Relaxed crystal structures

Na2SO3 (P-3), no spin, relaxed in r2SCAN:
{"group": "P-3", "cell": {"a": 5.45, "c": 6.052}, "sites": [["Na", "1a", 0, 0, 0], ["Na", "1b", 0, 0, 0.5], ["Na", "2d", "1/3", "2/3", 0.6607], ["S", "2d", "1/3", "2/3", 0.164], ["O", "6g", 0.1213, 0.3809, 0.2668]]}

Na2SeO3 (P-3), no spin, relaxed in r2SCAN:
{"group": "P-3", "cell": {"a": 5.592, "c": 6.14}, "sites": [["Na", "1a", 0, 0, 0], ["Na", "1b", 0, 0, 0.5], ["Na", "2d", "1/3", "2/3", 0.6246], ["Se", "2d", "1/3", "2/3", 0.1441], ["O", "6g", 0.091, 0.3704, 0.2654]]}
